Relaxed crystal structures

Li4ReO5 (I4/m), relaxed in r2SCAN:
{"group": "I4/m", "cell": {"a": 6.626, "c": 3.934}, "sites": [["Li", "8h", 0.1855, 0.3949, 0], ["Re", "2a", 0, 0, 0], ["O", "2b", 0, 0, 0.5], ["O", "8h", 0.0865, 0.7273, 0]]}

Li4OsO5 (I4/m), relaxed in r2SCAN:
{"group": "I4/m", "cell": {"a": 6.58, "c": 3.954}, "sites": [["Li", "8h", 0.1883, 0.3986, 0], ["Os", "2a", 0, 0, 0], ["O", "2b", 0, 0, 0.5], ["O", "8h", 0.0873, 0.7253, 0]]}

K4RuO5 (C2), relaxed in r2SCAN:
{"group": "C2", "cell": {"a": 11.13, "b": 5.617, "c": 7.562, "beta": 130.65}, "sites": [["K", "4c", 0.1199, 0, 0.8308], ["K", "4c", 0.1958, 0.5366, 0.6034], ["Ru", "2a", 0, 0.4814, 0], ["O", "2a", 0, 0.1629, 0], ["O", "4c", 0.0731, 0.4926, 0.824], ["O", "4c", 0.1847, 0.6179, 0.2458]]}

Cs4IrO5 (I4), relaxed in r2SCAN:
{"group": "I4", "cell": {"a": 8.867, "c": 5.894}, "sites": [["Cs", "8c", 0.1045, 0.2991, 0], ["Ir", "2a", 0, 0, 0.4554], ["O", "2a", 0, 0, 0.1421], ["O", "8c", 0.069, 0.2028, 0.5048]]}

Rb4RuO5 (C2), relaxed in r2SCAN:
{"group": "C2", "cell": {"a": 11.452, "b": 5.923, "c": 7.807, "beta": 129.66}, "sites": [["Rb", "4c", 0.1187, 0, 0.8322], ["Rb", "4c", 0.1961, 0.5454, 0.6013], ["Ru", "2a", 0, 0.4959, 0], ["O", "2a", 0, 0.1933, 0], ["O", "4c", 0.0711, 0.4989, 0.8285], ["O", "4c", 0.173, 0.6367, 0.228]]}

Cs4RuO5 (C2), relaxed in r2SCAN:
{"group": "C2", "cell": {"a": 11.812, "b": 6.277, "c": 8.133, "beta": 128.84}, "sites": [["Cs", "4c", 0.1167, 0, 0.8317], ["Cs", "4c", 0.194, 0.5409, 0.5924], ["Ru", "2a", 0, 0.5037, 0], ["O", "2a", 0, 0.2175, 0], ["O", "4c", 0.0701, 0.5021, 0.836], ["O", "4c", 0.1624, 0.6445, 0.212]]}

K4OsO5 (C2), relaxed in r2SCAN:
{"group": "C2", "cell": {"a": 11.155, "b": 5.653, "c": 7.565, "beta": 130.4}, "sites": [["K", "4c", 0.1206, 0, 0.8314], ["K", "4c", 0.1943, 0.5343, 0.6033], ["Os", "2a", 0, 0.4833, 0], ["O", "2a", 0, 0.1642, 0], ["O", "4c", 0.0739, 0.493, 0.8235], ["O", "4c", 0.1838, 0.6216, 0.2456]]}

K4ReO5 (I4), relaxed in r2SCAN:
{"group": "I4", "cell": {"a": 7.892, "c": 5.659}, "sites": [["K", "8c", 0.0945, 0.3018, 0], ["Re", "2a", 0, 0, 0.4541], ["O", "2a", 0, 0, 0.1428], ["O", "8c", 0.0742, 0.2208, 0.5418]]}
